Relaxed crystal structures

RbMnSb (P4/nmm), relaxed in r2SCAN:
{"group": "P4/nmm", "origin": 2, "cell": {"a": 4.731, "c": 8.549}, "sites": [["Rb", "2c", 0.25, 0.25, 0.3492], ["Mn", "2a", 0.75, 0.25, 0], ["Sb", "2c", 0.25, 0.25, 0.8211]]}

MnAgAs (P4/nmm), relaxed in r2SCAN:
{"group": "P4/nmm", "origin": 2, "cell": {"a": 4.282, "c": 6.295}, "sites": [["Ag", "2b", 0.75, 0.25, 0.5], ["Mn", "2a", 0.75, 0.25, 0], ["As", "2c", 0.25, 0.25, 0.7792]]}

MnAgSb (P4/nmm), relaxed in r2SCAN:
{"group": "P4/nmm", "origin": 2, "cell": {"a": 4.539, "c": 6.65}, "sites": [["Ag", "2b", 0.75, 0.25, 0.5], ["Mn", "2a", 0.75, 0.25, 0], ["Sb", "2c", 0.25, 0.25, 0.7669]]}

NaMnSb (P4/nmm), relaxed in r2SCAN:
{"group": "P4/nmm", "origin": 2, "cell": {"a": 4.702, "c": 7.163}, "sites": [["Na", "2b", 0.75, 0.25, 0.5], ["Mn", "2a", 0.75, 0.25, 0], ["Sb", "2c", 0.25, 0.25, 0.7896]]}
